Relaxed surfaces of O25Ba9Ti2Zr6Pb16S14Se2 (Fmm2)

Miller indices refer to the conventional cell with roughly a = 5.9 Å, b = 167.8 Å, c = 6.0 Å. A slab's termination, or an adsorbate's site, needn't be the most stable one. Unless it was free, the lattice is the bulk crystal's, which may come from another functional.

A (010) slab (9 Ba, 25 O, 16 Pb, 14 S, 2 Se, 2 Ti and 6 Zr atoms), relaxed in r2SCAN with the first 66 atoms held:
74
Lattice="4.2138 0 0 -0.0074 4.2138 0 0 0 96.4187" pbc="T T F"
S 4.209 0.005 13.892
Pb 2.099 2.111 13.904
Pb 4.209 0.005 16.888
S 2.098 2.112 16.9
S 4.209 0.005 19.866
Pb 2.099 2.111 19.887
Pb 4.209 0.005 22.844
S 2.098 2.112 22.892
Se 4.209 0.005 25.908
Pb 2.098 2.112 25.916
Pb 4.209 0.005 29.01
S 2.098 2.112 28.993
S 4.209 0.005 31.936
Pb 2.097 2.113 31.955
Pb 4.207 0.006 34.955
S 2.098 2.113 35.033
S 4.212 0.001 37.859
Pb 2.092 2.118 38.018
O 2.088 2.123 40.749
Ba 4.199 0.014 40.935
Zr 2.088 2.122 42.825
O 2.091 0.015 42.862
O 4.195 2.122 42.862
Ba 4.2 0.014 44.986
O 2.087 2.123 44.958
O 2.092 0.015 47.057
Zr 2.089 2.121 47.052
O 4.195 2.122 47.057
Ba 4.205 0.009 49.161
O 2.084 2.126 49.159
O 2.094 0.016 51.244
O 4.194 2.12 51.244
Zr 2.099 2.111 51.253
Ba 0.036 4.171 53.332
O 2.038 2.172 53.366
O 2.104 0.13 55.274
Ti 2.258 1.953 55.283
O 4.08 2.109 55.274
O 2.021 2.189 57.213
Ba 0.071 4.135 57.213
Ti 2.258 1.953 59.144
O 2.104 0.13 59.153
O 4.08 2.109 59.153
O 2.038 2.172 61.061
Ba 0.036 4.171 61.095
O 2.094 0.016 63.183
Zr 2.099 2.111 63.174
O 4.194 2.12 63.183
Ba 4.205 0.009 65.265
O 2.084 2.126 65.268
O 2.092 0.015 67.37
Zr 2.089 2.121 67.374
O 4.195 2.122 67.37
Ba 4.2 0.014 69.441
O 2.087 2.123 69.469
O 2.091 0.015 71.565
Zr 2.088 2.122 71.602
O 4.195 2.122 71.565
Ba 4.199 0.014 73.492
O 2.088 2.123 73.678
Pb 2.092 2.118 76.409
S 4.212 0.001 76.567
S 2.098 2.113 79.394
Pb 4.207 0.006 79.472
S 4.209 0.005 82.491
Pb 2.097 2.113 82.472
S 4.209 0.004 8
Pb 2.098 2.112 7.96
S 2.099 2.112 10.733
Pb 4.209 0.005 10.779
Pb 4.209 0.004 85.522
S 2.098 2.112 85.542
Pb 2.098 2.112 88.374
Se 4.209 0.005 88.472

A (010) slab (9 Ba, 25 O, 16 Pb, 14 S, 2 Se, 2 Ti and 6 Zr atoms), relaxed in r2SCAN:
74
Lattice="4.2138 0 0 -0.0074 4.2138 0 0 0 96.4503" pbc="T T F"
Pb 2.097 2.113 7.906
S 4.207 0.006 7.991
Pb 4.209 0.005 10.747
S 2.098 2.112 10.651
Pb 2.098 2.112 13.862
S 4.209 0.005 13.974
Se 2.098 2.112 16.828
Pb 4.209 0.005 16.865
S 4.209 0.005 20.037
Pb 2.098 2.112 20.024
Pb 4.209 0.005 22.945
S 2.099 2.112 22.908
Pb 2.097 2.113 25.966
S 4.209 0.005 26.057
S 2.101 2.109 28.854
Pb 4.203 0.011 29.018
O 4.199 0.015 31.758
Ba 2.089 2.121 31.94
Zr 4.199 0.014 33.832
O 2.092 0.015 33.868
O 4.195 2.122 33.868
O 4.198 0.016 35.967
Ba 2.089 2.121 35.994
O 2.092 0.015 38.065
Zr 4.2 0.014 38.061
O 4.195 2.122 38.065
O 4.194 0.019 40.168
Ba 2.094 2.116 40.17
O 2.091 0.013 42.253
Zr 4.21 0.004 42.262
O 4.197 2.123 42.253
Ba 2.146 2.064 44.343
O 4.148 0.065 44.376
O 1.976 0.003 46.285
O 4.207 2.238 46.285
Ti 0.146 4.06 46.294
O 4.131 0.083 48.225
Ba 2.182 2.029 48.225
O 1.976 0.003 50.165
O 4.207 2.238 50.165
Ti 0.146 4.06 50.156
O 4.148 0.065 52.074
Ba 2.146 2.064 52.107
O 2.091 0.013 54.197
Zr 4.21 0.004 54.188
O 4.197 2.123 54.197
O 4.194 0.019 56.282
Ba 2.094 2.116 56.28
O 2.092 0.015 58.386
Zr 4.2 0.014 58.39
O 4.195 2.122 58.386
O 4.198 0.016 60.484
Ba 2.089 2.121 60.456
O 2.092 0.015 62.582
Zr 4.199 0.014 62.618
O 4.195 2.122 62.582
Ba 2.089 2.121 64.511
O 4.199 0.015 64.693
Pb 4.203 0.011 67.433
S 2.101 2.109 67.597
S 4.209 0.005 70.394
Pb 2.097 2.113 70.485
Pb 4.209 0.005 73.505
S 2.099 2.112 73.542
S 4.209 0.005 76.413
Pb 2.098 2.112 76.426
Pb 4.209 0.005 79.585
Se 2.098 2.112 79.622
S 4.209 0.005 82.476
Pb 2.098 2.112 82.588
Pb 4.209 0.005 85.703
S 2.098 2.112 85.799
S 4.207 0.006 88.459
Pb 2.097 2.113 88.544
